Relaxed structures: Fm-3m Al(100) on I4/mmm Ba3In2O6(001)

9 cells of Al(100) on 4 of Ba3In2O6(001), with [01-1] along [010]; the film is strained by −0.6% and −0.6% in the plane and +0.9% along its normal. The learned potential PET-MAD placed the film on the substrate, for up to three pairs of terminations. DFT then relaxed up to 6 Å on each side of the interface, with the rest of the substrate held and the rest of the film rigid, and the same atoms of each slab alone.

The interface (Al54Ba36In24O72), relaxed in r2SCAN+rVV10:
186
Lattice="8.3855 0 0 0 8.3855 0 0 0 56" pbc="T T F"
O 2.092 2.101 6.572
O 6.285 2.101 6.572
O 2.092 6.294 6.572
O 6.285 6.294 6.572
Ba 0.002 4.19 6.893
Ba 4.194 4.19 6.893
Ba 0.002 8.383 6.893
Ba 4.194 8.383 6.893
In 2.096 2.098 8.631
In 6.289 2.098 8.631
In 2.096 6.29 8.631
In 6.289 6.29 8.631
O 2.096 0.001 9.031
O 6.288 0.001 9.031
O -0.001 2.096 9.028
O 4.192 2.096 9.028
O 2.096 4.193 9.031
O 6.288 4.193 9.031
O -0.001 6.288 9.028
O 4.192 6.288 9.028
Ba 4.192 4.191 10.839
Ba 8.384 4.191 10.839
Ba 4.192 8.384 10.839
Ba 8.384 8.384 10.839
O 2.096 0 12.653
O 6.289 0 12.653
O 0 2.096 12.653
O 4.193 2.096 12.653
O 2.096 4.193 12.653
O 6.289 4.193 12.653
O 0 6.289 12.653
O 4.193 6.289 12.653
In 2.096 2.096 13.047
In 6.289 2.096 13.047
In 2.096 6.289 13.047
In 6.289 6.289 13.047
Ba 0 0 14.791
Ba 4.193 0 14.791
Ba 0 4.193 14.791
Ba 4.193 4.193 14.791
O 2.096 2.096 15.129
O 6.289 2.096 15.129
O 2.096 6.289 15.129
O 6.289 6.289 15.129
O 0 0 17.337
O 4.193 0 17.337
O 0 4.193 17.337
O 4.193 4.193 17.337
Ba 2.096 2.096 17.675
Ba 6.289 2.096 17.675
Ba 2.096 6.289 17.675
Ba 6.289 6.289 17.675
In 0 0 19.419
In 4.193 0 19.419
In 0 4.193 19.419
In 4.193 4.193 19.419
O 2.096 0 19.813
O 6.289 0 19.813
O 0 2.096 19.813
O 4.193 2.096 19.813
O 2.096 4.193 19.813
O 6.289 4.193 19.813
O 0 6.289 19.813
O 4.193 6.289 19.813
Ba 2.096 2.096 21.619
Ba 6.289 2.096 21.619
Ba 2.096 6.289 21.619
Ba 6.289 6.289 21.619
O 2.096 0 23.425
O 6.289 0 23.425
O 0 2.096 23.425
O 4.193 2.096 23.425
O 2.096 4.193 23.425
O 6.289 4.193 23.425
O 0 6.289 23.425
O 4.193 6.289 23.425
In 0 0 23.82
In 4.193 0 23.82
In 0 4.193 23.82
In 4.193 4.193 23.82
Ba 2.096 2.096 25.564
Ba 6.289 2.096 25.564
Ba 2.096 6.289 25.564
Ba 6.289 6.289 25.564
O 0 0 25.902
O 4.193 0 25.902
O 0 4.193 25.902
O 4.193 4.193 25.902
O 2.096 2.096 28.11
O 6.289 2.096 28.11
O 2.096 6.289 28.11
O 6.289 6.289 28.11
Ba 0 0 28.448
Ba 4.193 0 28.448
Ba 0 4.193 28.448
Ba 4.193 4.193 28.448
In 2.096 2.096 30.192
In 6.289 2.096 30.192
In 2.096 6.289 30.192
In 6.289 6.289 30.192
O 2.096 0 30.586
O 6.289 0 30.586
O 0 2.096 30.586
O 4.193 2.096 30.586
O 2.096 4.193 30.586
O 6.289 4.193 30.586
O 0 6.289 30.586
O 4.193 6.289 30.586
Ba 0 0 32.306
Ba 4.192 0 32.313
Ba 0 4.193 32.274
Ba 4.192 4.193 32.306
O 8.384 2.074 34.196
O 2.118 4.194 34.195
O 6.266 4.193 34.195
O -0.001 6.312 34.195
O 2.109 0 34.372
O 6.275 0.001 34.371
In 2.092 2.101 34.428
O 4.192 2.083 34.37
In 6.292 2.101 34.428
In 2.091 6.286 34.429
O 4.192 6.303 34.371
In 6.293 6.285 34.429
Ba -0.001 4.193 35.994
Ba 4.192 0 36.178
Ba 8.384 0.002 36.181
Ba 4.191 4.194 36.181
O 1.983 2.211 36.628
O 6.401 2.211 36.628
O 1.98 6.175 36.629
O 6.403 6.175 36.629
Al 1.903 2.29 38.386
Al 6.478 2.297 38.386
Al 1.894 6.098 38.387
Al 6.487 6.092 38.387
Al 8.383 4.194 39.4
Al 4.18 0.017 39.599
Al 1.33 0.005 39.663
Al 7.033 0.005 39.663
Al 4.189 2.867 39.664
Al 4.189 5.55 39.662
Al 8.376 2.052 41.147
Al 2.141 4.205 41.145
Al 6.236 4.205 41.142
Al 8.376 6.342 41.141
Al 2.763 1.433 41.487
Al 5.603 1.432 41.489
Al 2.764 6.979 41.49
Al 5.601 6.98 41.491
Al 1.335 0.014 43.366
Al 4.182 0.015 43.419
Al 7.029 0.014 43.368
Al 1.377 2.82 43.416
Al 6.989 2.82 43.416
Al 4.182 2.861 43.365
Al 1.376 5.593 43.416
Al 4.182 5.553 43.368
Al 6.989 5.593 43.415
Al 2.785 1.411 45.388
Al 5.58 1.411 45.388
Al 8.375 1.411 45.388
Al 2.785 4.207 45.388
Al 5.58 4.207 45.388
Al 8.375 4.207 45.388
Al 2.785 7.002 45.388
Al 5.58 7.002 45.388
Al 8.375 7.002 45.388
Al 1.385 0.013 47.412
Al 4.18 0.013 47.412
Al 6.976 0.013 47.412
Al 1.385 2.808 47.412
Al 4.18 2.808 47.412
Al 6.976 2.808 47.412
Al 1.385 5.603 47.412
Al 4.18 5.603 47.412
Al 6.976 5.603 47.412
Al 2.783 1.409 49.451
Al 5.578 1.409 49.451
Al 8.374 1.409 49.451
Al 2.783 4.204 49.451
Al 5.578 4.204 49.451
Al 8.374 4.204 49.451
Al 2.783 6.999 49.451
Al 5.578 6.999 49.451
Al 8.374 6.999 49.451

The strained slab of Fm-3m Al(100) alone (Al54), relaxed in r2SCAN+rVV10:
54
Lattice="8.3855 0 0 0 8.3855 0 0 0 24" pbc="T T F"
Al 1.389 0.016 7.12
Al 4.184 0.016 7.12
Al 6.98 0.016 7.12
Al 1.389 2.811 7.12
Al 4.184 2.811 7.12
Al 6.98 2.811 7.12
Al 1.389 5.606 7.12
Al 4.184 5.606 7.12
Al 6.98 5.606 7.12
Al 2.787 1.414 9.077
Al 5.582 1.414 9.077
Al 8.377 1.414 9.077
Al 2.787 4.209 9.077
Al 5.582 4.209 9.077
Al 8.377 4.209 9.077
Al 2.787 7.004 9.077
Al 5.582 7.004 9.077
Al 8.377 7.004 9.077
Al 1.389 0.017 10.989
Al 4.185 0.017 10.989
Al 6.98 0.017 10.989
Al 1.389 2.812 10.989
Al 4.185 2.812 10.989
Al 6.98 2.812 10.989
Al 1.389 5.607 10.989
Al 4.185 5.607 10.989
Al 6.98 5.607 10.989
Al 2.787 1.415 13.014
Al 5.582 1.415 13.014
Al 8.377 1.415 13.014
Al 2.787 4.21 13.014
Al 5.582 4.21 13.014
Al 8.377 4.21 13.014
Al 2.787 7.005 13.014
Al 5.582 7.005 13.014
Al 8.377 7.005 13.014
Al 1.387 0.016 15.038
Al 4.182 0.016 15.038
Al 6.978 0.016 15.038
Al 1.387 2.811 15.038
Al 4.182 2.811 15.038
Al 6.978 2.811 15.038
Al 1.387 5.606 15.038
Al 4.182 5.606 15.038
Al 6.978 5.606 15.038
Al 2.785 1.412 17.077
Al 5.58 1.412 17.077
Al 8.376 1.412 17.077
Al 2.785 4.207 17.077
Al 5.58 4.207 17.077
Al 8.376 4.207 17.077
Al 2.785 7.002 17.077
Al 5.58 7.002 17.077
Al 8.376 7.002 17.077
